Relaxed point defects in Cs2In6Ge3Te14 (P-3m1)

Each is one defect in a periodic cell, named by the atoms that it adds and removes. Nearby atoms may have rearranged, and its site needn't be the most stable one. Unless it was free, the lattice is the bulk crystal's, which may come from another functional.

One interstitial Ge atom (Cs6Ge10In18Te42, charge +3, atomic moments summing to 0.6 μB), relaxed in r2SCAN+rVV10:
76
Lattice="0 0 14.7554 12.8748 7.4333 0 0 14.8665 0" pbc="T T T"
Ge 8.584 4.96 0.994
Te 4.257 2.46 1.622
Te 0.029 2.616 1.632
Te 2.01 6.163 1.619
Te 6.317 6.255 1.649
Te 10.87 6.277 1.563
Te 0.022 9.899 1.627
Te 8.578 9.94 1.623
Te 4.264 10.051 1.644
Te 6.347 13.525 1.616
Te 10.84 13.541 1.638
Te 2.278 13.581 1.632
Te 8.575 17.205 1.617
In 2.064 1.191 2.889
In 4.123 4.924 2.925
In 2.212 8.635 2.897
In 6.381 8.814 2.927
In 10.778 8.802 2.911
In 0.137 12.373 2.916
In 8.591 12.47 2.894
In 6.334 15.981 2.915
In 10.814 15.994 2.92
Cs 4.283 12.365 5.379
Cs 12.861 12.398 5.379
Cs 8.547 4.945 5.539
Te 8.58 12.319 5.649
Te 2.202 16.133 5.642
Te 4.309 4.868 5.667
Te 2.075 8.699 5.655
Te 6.527 8.663 5.666
Te 10.626 8.664 5.651
Te 6.372 16.168 5.657
Te 10.762 16.195 5.657
Te 12.813 19.74 5.655
Ge 4.281 7.428 6.15
Ge 12.864 7.431 6.145
Ge 8.572 14.866 6.146
Ge 0.002 0.005 8.59
Ge 4.28 7.436 8.597
Ge 8.577 14.855 8.594
Te 0.022 2.553 9.084
Te 2.065 6.176 9.101
Te 6.477 6.161 9.15
Te 4.273 9.98 9.097
Te 2.223 13.625 9.083
Te 6.383 13.555 9.095
Te 10.782 13.585 9.089
Te 8.565 17.396 9.145
Te 10.672 6.168 9.151
Cs 4.304 2.488 9.453
Cs 8.593 9.901 9.467
Cs 12.87 17.361 9.473
In 0.028 2.445 11.844
In 2.128 13.666 11.846
In 2.168 6.225 11.858
In 6.244 6.315 11.91
In 4.295 9.875 11.859
In 6.477 13.621 11.852
In 10.703 13.651 11.854
In 8.591 17.114 11.904
In 10.927 21.173 11.905
Te 8.581 4.953 12.915
Te 2.289 1.322 13.074
Te 4.238 4.849 13.116
Te 0 4.953 13.095
Te 2.031 8.744 13.081
Te 6.53 8.783 13.115
Te 10.671 8.775 13.107
Te 8.593 12.248 13.074
Te 0.06 12.281 13.106
Te 4.288 12.39 13.095
Te 6.319 16.106 13.108
Te 10.872 16.134 13.11
Ge 0.203 0.123 14.649
Ge 4.1 7.54 14.662
Ge 8.574 14.641 14.655

One interstitial Ge atom (Cs6Ge10In18Te42, charge -1, atomic moments summing to 0.6 μB), relaxed in r2SCAN+rVV10:
76
Lattice="0 0 14.7554 12.8748 7.4333 0 0 14.8665 0" pbc="T T T"
Ge 8.591 14.928 0.005
Ge 4.34 7.432 0.061
Te 0.012 2.636 1.609
Te 10.644 6.182 1.616
Te 2.227 13.606 1.605
Te 2.048 6.117 1.672
Te 6.543 6.19 1.714
Te 4.272 10.056 1.748
Te 10.797 13.614 1.709
Te 12.85 17.306 1.731
Te 8.601 9.984 1.757
Te 6.265 13.573 1.797
Te 4.362 17.322 1.772
Te 8.56 17.478 1.8
In 0.002 12.467 2.823
In 2.075 1.223 2.851
In 4.297 5.023 2.908
In 2.199 8.612 2.925
In 6.39 8.692 2.925
In 10.827 8.664 2.88
In 8.554 12.536 2.975
In 10.638 16.079 3.003
In 6.527 16.034 3.061
Cs 0.001 4.946 5.229
Cs 4.366 12.428 5.372
Cs 8.64 19.719 5.439
Te 2.254 16.078 5.622
Te 12.866 19.716 5.596
Te 4.365 4.857 5.686
Te 2.115 8.643 5.715
Te 6.547 8.703 5.699
Te 10.751 8.709 5.658
Te 8.561 12.306 5.745
Te 6.473 16.127 5.837
Te 10.851 16.091 5.777
Ge 4.349 7.404 6.218
Ge 0.049 14.81 6.204
Ge 8.669 14.817 6.507
Te 11.023 12.689 8.594
Ge 4.4 7.393 8.665
Ge 0.096 14.778 8.66
Te 12.712 9.923 8.98
Ge 8.624 14.829 9.031
Te 4.223 9.951 9.145
Te 2.373 13.515 9.087
Te 6.252 13.578 9.124
Te 8.47 17.543 9.12
Te 10.717 20.924 9.076
Te 2.388 5.796 9.184
Te 6.6 6.083 9.18
Cs 0.036 10.278 9.407
Cs 4.469 17.12 9.42
Cs 8.518 9.855 9.463
Ge 12.486 14.109 10.233
In 9.952 14.156 11.356
In 10.776 6.246 11.845
In 12.838 9.904 11.755
In 6.428 6.28 11.949
In 4.247 9.868 11.93
In 6.367 13.638 11.89
In 2.11 13.705 11.855
In 8.494 17.441 11.885
In 2.402 6.109 11.993
Te 12.688 12.592 12.599
Te 2.231 1.392 12.977
Te 2.006 8.655 13.036
Te 10.621 8.77 13.018
Te 0.008 12.305 13.042
Te 8.588 12.374 13.014
Te 6.529 8.803 13.116
Te 6.307 16.167 13.095
Te 8.61 5.048 13.187
Te 4.218 12.392 13.174
Te 10.685 16.253 13.167
Te 4.449 4.804 13.271
Ge 12.861 7.479 14.695

One interstitial Ge atom (Cs6Ge10In18Te42, charge -3, atomic moments summing to 0.6 μB), relaxed in r2SCAN+rVV10:
76
Lattice="0 0 14.7554 12.8748 7.4333 0 0 14.8665 0" pbc="T T T"
Ge 12.718 7.523 0.07
Te 10.732 13.459 1.41
Te 4.306 2.488 1.635
Te 2.08 6.113 1.587
Te 10.515 6.44 1.617
Te 8.474 10.009 1.597
Te 6.288 13.674 1.596
Te 8.658 17.527 1.617
Te 6.525 6.146 1.654
Te 0.068 9.919 1.717
Te 4.292 10.069 1.691
Te 12.87 10.141 1.755
Te 1.787 13.51 1.969
In 10.686 15.915 2.632
In 8.506 12.527 2.825
In 6.562 16.158 2.837
In 2.104 1.263 2.917
In 4.288 5.016 2.888
In 2.254 8.578 2.865
In 6.363 8.645 2.883
In 10.666 8.918 2.978
Ge 12.423 20.973 3.491
In 12.364 18.486 4.317
Cs 8.456 5.068 5.332
Cs 4.668 12.431 5.258
Te 10.919 16.151 5.436
Cs 0.13 4.818 5.451
Te 2.158 8.569 5.635
Te 8.834 12.376 5.572
Te 6.408 16.215 5.605
Te 2.26 1.332 5.674
Te 4.41 4.825 5.657
Te 6.571 8.641 5.65
Te 10.59 8.794 5.732
Ge 0.092 14.653 5.909
Ge 4.368 7.374 6.316
Ge 8.602 14.939 6.298
Te 1.051 11.975 6.378
Ge 0.049 0.038 8.448
Ge 4.379 7.444 8.811
Ge 8.671 15.015 8.826
Te 6.37 13.527 8.905
Te 11.024 13.542 8.912
Te 6.552 5.717 9.034
Te 1.954 6.299 9.024
Te 4.215 10.144 8.992
Te 8.209 17.836 8.958
Te 10.706 6.197 9.062
Te 12.833 10.038 9.059
Cs 8.641 10.021 9.244
Te 2.277 13.71 9.241
Cs 4.187 2.449 9.354
Cs 0.028 9.989 9.536
In 6.391 13.703 11.646
In 10.726 13.68 11.642
In 4.263 9.949 11.742
In 8.517 17.423 11.671
In 0.031 2.465 11.831
In 6.416 6.21 11.756
In 2.155 6.272 11.769
In 10.761 6.308 11.819
In 2.053 13.784 11.984
Te 6.523 8.758 12.896
Te 8.55 12.385 12.881
Te 6.302 16.209 12.891
Te 10.756 16.212 12.86
Te 4.267 4.927 13.023
Te 2.069 8.77 13.046
Te 10.612 8.825 13.019
Te 12.85 12.454 13.046
Te 8.592 5.01 13.095
Te 4.293 12.444 13.081
Te 2.243 1.423 13.167
Te 12.808 19.829 13.167
Ge 8.539 14.864 14.529
Ge 4.284 7.444 14.666

One interstitial Te atom (Cs6Ge9In18Te43, charge +2), relaxed in r2SCAN+rVV10:
76
Lattice="0 0 14.7554 12.8748 7.4333 0 0 14.8665 0" pbc="T T T"
Ge 0.001 0.002 0
Te 0.019 2.613 1.641
Te 10.642 6.147 1.618
Te 4.308 10.01 1.625
Te 2.268 13.583 1.644
Te 10.823 13.599 1.628
Te 4.291 2.481 1.689
Te 2.069 6.083 1.699
Te 6.61 6.121 1.676
Te 0.013 9.914 1.667
Te 8.59 9.929 1.667
Te 6.299 13.622 1.696
Te 8.602 17.535 1.67
In 4.367 5.022 2.846
In 2.217 8.618 2.818
In 6.39 8.638 2.833
In 10.81 8.654 2.833
In 0.02 12.475 2.835
In 8.569 12.488 2.816
In 6.529 16.142 2.844
In 10.67 16.09 2.833
In 2.074 1.203 2.869
Cs 9.012 5.204 4.988
Cs 4.171 12.261 5.222
Cs 12.699 12.352 5.225
Te 2.219 1.281 5.643
Te 2.057 8.619 5.606
Te 6.545 8.613 5.617
Te 10.706 8.756 5.618
Te 0.065 12.331 5.619
Te 8.492 12.347 5.603
Te 10.733 16.238 5.617
Te 4.082 4.863 5.682
Te 6.255 15.973 5.681
Ge 0.01 0.009 6.157
Ge 4.297 7.465 6.157
Ge 8.617 14.863 6.157
Te 6.451 3.727 7.359
Ge 4.261 7.444 8.591
Ge 12.87 7.432 8.597
Ge 8.578 14.84 8.591
Te 2.147 6.065 9.128
Te 10.663 6.155 9.111
Te 6.624 6.334 9.064
Te 4.383 9.962 9.141
Te 12.811 9.975 9.139
Te 2.172 13.55 9.137
Te 6.32 13.709 9.127
Te 10.816 13.681 9.139
Te 8.8 17.442 9.061
Cs 0.178 9.949 9.523
Cs 8.701 10.045 9.525
Cs 3.854 2.235 9.769
In 2.205 6.21 11.911
In 6.348 6.162 11.9
In 10.8 6.237 11.884
In 4.305 9.824 11.927
In 12.854 9.829 11.924
In 2.063 13.652 11.921
In 6.481 13.673 11.909
In 10.656 13.682 11.926
In 8.513 17.286 11.897
Te 6.571 8.684 13.049
Te 10.805 16.216 13.047
Te 2.234 1.291 13.136
Te 4.276 4.768 13.072
Te 8.583 4.957 13.061
Te 2.056 8.703 13.114
Te 10.605 8.722 13.111
Te 8.561 12.295 13.113
Te 4.286 12.38 13.082
Te 12.861 12.392 13.083
Te 6.27 16.188 13.07
Te 12.854 19.694 13.112
Ge 4.319 7.389 14.75
Ge 8.557 14.917 14.749

One interstitial Te atom (Cs6Ge9In18Te43, charge +4), relaxed in r2SCAN+rVV10:
76
Lattice="0 0 14.7554 12.8748 7.4333 0 0 14.8665 0" pbc="T T T"
Te 6.38 6.222 1.28
Te 8.535 17.292 1.33
Te 10.794 21.094 1.295
Te 0.011 2.565 1.6
Te 2.057 6.154 1.581
Te 8.58 9.919 1.594
Te 4.24 9.967 1.583
Te 6.362 13.547 1.609
Te 2.231 13.625 1.609
Te 10.775 13.589 1.613
Te 4.287 17.34 1.589
Te 12.861 17.346 1.602
Te 8.577 4.976 2.707
In 4.241 4.981 2.838
In 6.381 8.697 2.823
In 10.767 8.692 2.842
In 0.048 12.421 2.846
In 10.699 16.073 2.85
In 2.108 1.242 2.898
In 2.147 8.63 2.891
In 8.575 12.423 2.902
In 6.401 16.026 2.87
Te 2.179 1.354 5.637
Te 4.542 4.904 5.569
Te 10.592 8.549 5.582
Te 2.018 8.593 5.632
Te 6.485 8.731 5.569
Te 0 12.332 5.592
Te 8.641 12.311 5.646
Cs 4.291 12.42 5.605
Cs 12.832 12.366 5.573
Te 6.385 16.145 5.618
Te 10.688 16.292 5.589
Ge 0.008 0.01 6.139
Ge 4.292 7.436 6.116
Ge 8.584 14.855 6.146
Cs 8.623 19.801 6.371
Ge 0.065 0.042 8.581
Ge 4.241 7.478 8.557
Ge 8.595 14.783 8.587
Te 1.944 6.356 9.05
Te 4.22 10.025 9.049
Te 0.15 2.589 9.065
Te 6.394 6.181 9.135
Te 6.489 13.335 9.073
Te 10.802 13.517 9.075
Te 2.309 13.698 9.062
Te 10.76 6.221 9.166
Te 8.521 17.296 9.163
Cs 4.334 2.529 9.291
Cs 8.649 9.793 9.313
Cs 12.809 17.446 9.298
In 2.19 6.157 11.788
In 4.35 9.884 11.801
In 12.824 9.886 11.813
In 2.1 13.602 11.811
In 6.437 13.664 11.807
In 10.738 13.693 11.83
In 6.32 6.249 11.897
In 10.836 6.256 11.929
In 8.575 17.214 11.922
Te 4.24 4.772 13.003
Te 8.57 4.952 12.983
Te 6.556 8.777 13.034
Te 10.602 8.794 13.032
Te 0.045 12.223 13.033
Te 6.268 16.127 13.035
Te 0.005 4.958 13.081
Te 4.287 12.381 13.077
Te 10.874 16.157 13.068
Te 2.138 1.239 13.166
Te 2.173 8.649 13.157
Te 8.589 12.42 13.189
Ge 4.094 7.542 14.729
Ge 8.563 14.663 14.737
Ge 0.208 14.985 14.746

One interstitial Te atom (Cs6Ge9In18Te43, charge -2), relaxed in r2SCAN+rVV10:
76
Lattice="0 0 14.7554 12.8748 7.4333 0 0 14.8665 0" pbc="T T T"
Ge 12.838 7.468 0.015
Ge 8.667 14.808 0.131
Te 4.22 2.51 1.489
Te 2.025 6.186 1.637
Te 6.496 6.189 1.641
Te 12.847 10.055 1.648
Te 10.608 6.225 1.663
Te 8.537 9.992 1.653
Te 4.254 10.063 1.653
Te 2.205 13.563 1.706
Te 12.831 17.369 1.678
Te 6.327 13.574 1.776
Te 10.747 13.602 1.791
Te 8.627 17.533 1.919
In 2.086 1.243 2.837
In 4.253 4.993 2.817
In 2.169 8.682 2.878
In 6.356 8.695 2.861
In 10.723 8.739 2.887
In 6.429 16.143 2.858
In 12.817 19.9 2.906
In 8.528 12.448 3.106
In 10.721 16.097 3.098
Cs 8.545 5.47 5.118
Cs 4.287 12.408 5.339
Cs 12.802 12.388 5.416
Te 5.328 16.288 5.376
Te 4.382 4.85 5.59
Te 1.989 8.643 5.648
Te 6.386 8.898 5.629
Te 2.038 16.021 5.616
Te 10.572 8.946 5.665
Te 12.525 19.694 5.66
Te 8.624 12.118 5.805
Te 11.111 16.015 5.809
Ge 8.512 15.134 5.932
Ge 4.265 7.427 6.051
Ge 12.652 7.406 6.062
Te 7.207 17.425 7.172
Ge 8.855 14.752 8.415
Ge 4.298 7.425 8.51
Ge 12.82 7.414 8.514
Te 6.414 6.013 9.075
Te 10.627 6.161 9.14
Te 2.01 6.299 9.082
Te 12.818 9.947 9.09
Te 4.456 9.984 9.067
Te 2.196 13.626 9.054
Te 6.533 13.651 9.126
Te 10.914 13.284 9.195
Cs 8.595 9.914 9.318
Cs 0.393 10.031 9.302
Te 9.402 17.234 9.321
Cs 4.089 2.438 9.519
In 6.384 6.24 11.841
In 4.342 9.857 11.845
In 2.079 13.661 11.843
In 10.77 6.244 11.904
In 2.188 6.274 11.856
In 12.872 9.848 11.869
In 6.562 13.713 11.874
In 10.716 13.66 11.916
In 8.678 17.229 11.99
Te 2.052 8.796 13.03
Te 4.317 12.417 13.023
Te 6.318 16.232 13.012
Te 0.049 4.939 13.117
Te 4.274 4.885 13.059
Te 8.569 4.962 13.095
Te 6.582 8.741 13.06
Te 10.619 8.755 13.096
Te 2.252 16.161 13.054
Te 12.869 19.707 13.068
Te 8.602 12.346 13.206
Te 10.886 16.093 13.278
Ge 4.272 7.465 14.738

One interstitial Te atom (Cs6Ge9In18Te43, charge -4), loosely relaxed in r2SCAN+rVV10:
76
Lattice="0 0 14.7554 12.8748 7.4333 0 0 14.8665 0" pbc="T T T"
Ge 8.517 14.902 0.019
Ge 12.566 21.638 0.231
Te 10.717 19.78 1.035
Te 2.372 6.153 1.482
Te 0.133 9.611 1.581
Te 10.606 13.651 1.585
Te 6.695 6.099 1.695
Te 4.371 10.019 1.722
Te 8.661 9.971 1.712
Te 2.275 13.498 1.682
Te 6.165 13.556 1.652
Te 4.116 17.23 1.656
Te 8.425 17.359 1.714
Te 0.209 3.8 2.599
In 4.45 4.865 2.835
Te 11.85 7.501 2.896
In 2.308 8.542 2.91
In 6.48 8.617 2.888
In 0.063 12.151 2.881
In 8.394 12.519 2.88
In 6.278 16.024 2.944
In 10.679 16.13 2.873
In 1.667 1.285 2.977
In 10.814 9.969 3.554
Cs 9.084 5.325 4.898
Cs 4.164 12.427 5.24
Te 4.291 4.778 5.61
Te 8.791 12.306 5.634
Te 10.675 16.378 5.63
Te 6.579 8.601 5.669
Te 2.102 8.779 5.654
Te 0.15 12.031 5.692
Te 2.297 15.981 5.709
Te 6.092 16.106 5.715
Ge 12.697 7.428 5.857
Ge 4.291 7.367 6.037
Ge 8.476 14.928 5.964
Cs 0.091 5.015 6.09
Te 10.318 9.288 6.167
Ge 0.032 14.856 8.365
Ge 8.563 14.899 8.434
Ge 4.335 7.408 8.486
Te 6.526 6.119 9.012
Te 4.27 9.958 9.039
Te 2.279 13.615 9.005
Te 10.664 6.194 9.062
Te 6.386 13.59 9.062
Te 10.764 13.634 9.114
Te 8.638 17.428 9.058
Te 2.137 6.153 9.159
Te 12.858 9.926 9.248
Cs 0.009 9.958 9.209
Cs 4.249 17.268 9.383
Cs 8.676 9.983 9.527
In 6.438 6.277 11.782
In 4.395 9.83 11.823
In 2.131 13.691 11.777
In 6.499 13.666 11.845
In 8.569 17.254 11.826
In 10.863 21.019 11.814
In 2.23 6.159 11.944
In 10.683 13.67 11.91
In 0.039 2.269 12.017
Te 0.116 12.017 12.694
Te 6.762 8.818 12.865
Te 6.228 16.221 12.896
Te 8.578 12.252 13.048
Te 4.311 12.362 13.033
Te 2.417 16.16 12.992
Te 8.579 19.809 12.994
Te 4.4 4.865 13.086
Te 10.62 8.592 13.133
Te 2.181 8.69 13.101
Te 12.869 12.351 13.114
Te 10.779 16.171 13.147
Ge 4.408 7.432 14.748

One interstitial Te atom (Cs6Ge9In18Te43, charge +1, atomic moments summing to 0.6 μB), loosely relaxed in r2SCAN+rVV10:
76
Lattice="0 0 14.7554 12.8748 7.4333 0 0 14.8665 0" pbc="T T T"
Te 0.021 2.61 1.645
Te 10.649 6.149 1.625
Te 8.584 9.906 1.64
Te 4.306 10.019 1.62
Te 2.265 13.586 1.645
Te 10.825 13.588 1.62
Te 12.87 17.352 1.635
Te 4.312 2.491 1.71
Te 2.063 6.116 1.701
Te 6.593 6.135 1.691
Te 6.324 13.602 1.707
Te 8.612 17.515 1.684
In 2.201 8.655 2.823
In 10.804 8.657 2.84
In 0.023 12.464 2.843
In 8.592 12.45 2.826
In 2.085 1.209 2.874
In 4.347 5.043 2.875
In 6.383 8.652 2.854
In 6.543 16.12 2.875
In 10.684 16.072 2.85
Cs 9.025 20.07 4.973
Cs 4.236 12.307 5.233
Cs 12.773 12.379 5.234
Te 2.228 1.287 5.643
Te 6.496 8.692 5.63
Te 2.001 8.799 5.597
Te 10.71 8.78 5.622
Te 8.623 12.21 5.6
Te 0.094 12.32 5.625
Te 10.789 16.142 5.626
Te 4.054 4.97 5.687
Te 6.338 15.917 5.691
Ge 0.013 0.01 6.156
Ge 4.218 7.566 6.157
Ge 8.665 14.748 6.159
Te 6.419 3.708 7.401
Ge 12.862 7.429 8.603
Ge 4.211 7.554 8.603
Ge 8.655 14.742 8.604
Te 2.079 6.165 9.123
Te 10.646 6.15 9.105
Te 6.549 6.391 9.051
Te 12.777 9.989 9.123
Te 4.254 10.097 9.144
Te 2.168 13.518 9.125
Te 10.879 13.508 9.145
Te 6.374 13.61 9.115
Te 8.827 17.343 9.054
Cs 0.104 9.929 9.514
Cs 8.638 9.995 9.514
Cs 3.872 2.252 9.757
In 2.19 6.236 11.898
In 6.338 6.182 11.868
In 10.789 6.232 11.874
In 12.854 9.842 11.905
In 4.282 9.856 11.917
In 2.074 13.648 11.907
In 10.674 13.647 11.918
In 6.491 13.654 11.891
In 8.527 17.265 11.866
Te 8.565 4.946 13.041
Te 6.548 8.702 13.035
Te 10.809 16.187 13.04
Te 2.225 1.288 13.129
Te 4.266 4.795 13.063
Te 0.005 4.953 13.112
Te 2.052 8.719 13.132
Te 10.611 8.72 13.104
Te 8.568 12.288 13.126
Te 4.291 12.399 13.109
Te 6.285 16.172 13.057
Te 12.855 19.699 13.104
Ge 0 0.001 14.753
Ge 4.305 7.411 14.753
Ge 8.57 14.894 14.751

One interstitial Te atom (Cs6Ge9In18Te43, charge +3, atomic moments summing to 0.6 μB), relaxed in r2SCAN+rVV10:
76
Lattice="0 0 14.7554 12.8748 7.4333 0 0 14.8665 0" pbc="T T T"
Te 6.293 6.291 1.339
Te 8.548 17.167 1.38
Te 10.878 21.141 1.37
Te 4.311 2.488 1.609
Te 0.051 2.615 1.597
Te 1.997 6.167 1.578
Te 8.58 9.893 1.612
Te 4.194 10.034 1.594
Te 6.347 13.482 1.598
Te 10.812 13.52 1.628
Te 2.296 13.639 1.607
Te 12.841 17.356 1.62
Te 8.592 4.98 2.586
In 4.197 5.011 2.831
In 6.327 8.741 2.826
In 10.814 8.732 2.847
In 0.112 12.44 2.849
In 2.119 1.251 2.884
In 2.137 8.637 2.881
In 8.576 12.408 2.891
In 6.404 15.965 2.859
In 10.708 16.01 2.855
Te 2.187 1.357 5.632
Te 4.459 4.91 5.572
Te 2.013 8.617 5.631
Te 10.622 8.596 5.59
Te 6.461 8.752 5.576
Te 0.037 12.338 5.598
Te 8.642 12.295 5.643
Cs 4.29 12.406 5.58
Cs 12.852 12.372 5.554
Te 6.365 16.097 5.611
Te 10.705 16.242 5.597
Ge 0.015 0.015 6.135
Ge 4.278 7.444 6.121
Ge 8.579 14.841 6.143
Cs 8.602 19.811 6.305
Ge 0.058 0.036 8.575
Ge 4.24 7.477 8.561
Ge 8.593 14.79 8.583
Te 4.23 10.025 9.049
Te 0.121 2.582 9.06
Te 1.958 6.332 9.053
Te 6.47 13.372 9.075
Te 10.803 13.527 9.065
Te 2.29 13.676 9.057
Te 6.396 6.183 9.152
Te 10.75 6.214 9.168
Te 8.533 17.306 9.171
Cs 4.329 2.518 9.338
Cs 12.815 17.434 9.345
Cs 8.641 9.816 9.356
In 2.179 6.2 11.801
In 4.302 9.878 11.804
In 12.864 9.876 11.814
In 2.114 13.641 11.812
In 6.472 13.633 11.821
In 10.708 13.656 11.823
In 6.329 6.256 11.924
In 8.579 17.216 11.941
In 10.836 21.117 11.938
Te 4.228 4.813 13.028
Te 8.576 4.953 13.016
Te 10.642 8.785 13.046
Te 0.063 12.256 13.047
Te 2.228 1.289 13.106
Te 0.002 4.953 13.063
Te 2.061 8.717 13.088
Te 6.516 8.788 13.051
Te 8.596 12.286 13.113
Te 4.286 12.384 13.062
Te 6.292 16.1 13.053
Te 10.86 16.117 13.08
Ge 0.252 0.148 14.699
Ge 4.034 7.59 14.692
Ge 8.59 14.58 14.704

One interstitial Te atom (Cs6Ge9In18Te43, charge -1, atomic moments summing to 0.6 μB), relaxed in r2SCAN+rVV10:
76
Lattice="0 0 14.7554 12.8748 7.4333 0 0 14.8665 0" pbc="T T T"
Ge 8.661 14.8 0.119
Te 4.174 2.54 1.47
Te 2 6.209 1.636
Te 6.475 6.189 1.617
Te 10.598 6.228 1.621
Te 4.251 10.086 1.619
Te 12.813 10.078 1.64
Te 8.525 9.996 1.684
Te 2.196 13.574 1.678
Te 6.285 13.58 1.657
Te 12.814 17.367 1.703
Te 10.739 13.586 1.775
Te 8.618 17.549 1.974
In 2.048 1.251 2.797
In 4.232 5.012 2.803
In 6.322 8.693 2.839
In 6.379 16.138 2.777
In 2.181 8.701 2.866
In 10.721 8.725 2.881
In 12.801 19.92 2.878
In 8.465 12.493 3.026
In 10.704 16.071 3.087
Cs 8.519 5.431 5.001
Cs 0.022 4.871 5.325
Cs 4.145 12.337 5.274
Te 5.306 16.141 5.314
Te 1.998 1.211 5.587
Te 4.319 4.89 5.585
Te 2.076 8.759 5.647
Te 6.417 8.853 5.607
Te 12.529 19.74 5.637
Te 10.509 8.861 5.661
Te 8.414 12.343 5.768
Te 11.193 15.883 5.8
Ge 4.28 7.446 6.09
Ge 12.647 7.435 6.096
Ge 8.68 15.102 6.177
Te 7.16 17.323 7.001
Ge 4.338 7.413 8.539
Ge 12.823 7.413 8.542
Ge 8.912 14.756 8.613
Te 2.187 13.595 9.041
Te 0.002 2.519 9.088
Te 6.497 6.06 9.076
Te 2.071 6.248 9.081
Te 4.47 9.968 9.073
Te 10.617 6.181 9.151
Te 6.569 13.669 9.16
Te 10.946 13.271 9.264
Te 9.392 17.274 9.315
Cs 8.621 9.899 9.429
Cs 0.395 9.962 9.377
Cs 4.146 2.449 9.549
In 2.081 13.654 11.831
In 0.009 2.411 11.872
In 6.405 6.24 11.854
In 2.199 6.28 11.858
In 10.771 6.255 11.919
In 4.342 9.853 11.851
In 6.56 13.723 11.914
In 10.751 13.657 11.989
In 8.693 17.24 12.006
Te 2.038 8.803 13.019
Te 4.31 12.413 13.02
Te 2.262 16.148 13.045
Te 6.328 16.25 13.035
Te 0.09 4.924 13.139
Te 4.286 4.893 13.057
Te 8.582 4.966 13.118
Te 6.578 8.742 13.073
Te 10.613 8.778 13.085
Te 12.87 19.72 13.083
Te 8.607 12.354 13.237
Te 10.905 16.113 13.294
Ge 4.267 7.476 14.726
Ge 12.831 7.458 14.749

One interstitial Te atom (Cs6Ge9In18Te43, charge -3, atomic moments summing to 0.6 μB), relaxed in r2SCAN+rVV10:
76
Lattice="0 0 14.7554 12.8748 7.4333 0 0 14.8665 0" pbc="T T T"
Ge 4.368 7.422 0
Ge 8.542 14.892 0.009
Ge 12.653 21.716 0.11
Te 10.69 20.029 1.134
Te 2.306 6.141 1.52
Te 4.157 2.407 1.64
Te 0.115 9.66 1.588
Te 6.203 13.575 1.633
Te 10.676 13.642 1.615
Te 6.672 6.113 1.709
Te 4.353 10.019 1.699
Te 8.627 9.987 1.692
Te 2.309 13.526 1.665
Te 8.462 17.382 1.689
Te 0.192 3.595 2.524
Te 11.814 7.503 2.789
In 4.424 4.902 2.86
In 2.295 8.556 2.899
In 6.457 8.632 2.891
In 0.141 12.171 2.889
In 8.425 12.544 2.875
In 6.315 16.046 2.917
In 10.675 16.128 2.881
In 1.816 1.231 2.969
In 10.731 9.92 3.558
Cs 8.985 5.31 5.048
Cs 4.207 12.396 5.285
Te 4.283 4.797 5.631
Te 2.094 8.778 5.644
Te 8.779 12.309 5.633
Te 10.681 16.379 5.636
Te 6.556 8.634 5.668
Te 0.127 12.091 5.669
Te 2.365 15.973 5.706
Te 6.107 16.078 5.683
Ge 12.726 7.475 5.826
Cs 0.095 5.024 6.037
Ge 8.491 14.927 5.966
Ge 4.287 7.382 6.053
Te 10.307 9.262 6.171
Ge 0.031 14.867 8.34
Ge 8.563 14.893 8.434
Ge 4.326 7.412 8.504
Te 6.531 6.154 9.041
Te 10.666 6.2 9.034
Te 2.254 13.609 9.012
Te 4.256 9.957 9.063
Te 6.387 13.592 9.066
Te 10.754 13.62 9.103
Te 8.618 17.42 9.056
Te 2.149 6.126 9.162
Te 12.864 9.928 9.224
Cs 0.003 9.974 9.198
Cs 4.239 17.266 9.402
Cs 8.634 9.963 9.573
In 6.426 6.265 11.811
In 4.37 9.812 11.84
In 6.507 13.642 11.843
In 2.12 13.678 11.777
In 8.573 17.23 11.816
In 10.856 21.012 11.784
In 2.233 6.148 11.94
In 10.687 13.652 11.89
In 0.042 2.266 11.985
Te 0.094 12.014 12.714
Te 6.708 8.792 12.934
Te 4.303 12.356 13.021
Te 2.383 16.131 13.03
Te 6.27 16.177 12.954
Te 8.594 19.788 12.978
Te 4.389 4.842 13.094
Te 2.154 8.672 13.108
Te 8.589 12.247 13.058
Te 12.87 12.331 13.097
Te 10.797 16.155 13.118
Te 10.648 8.567 13.153
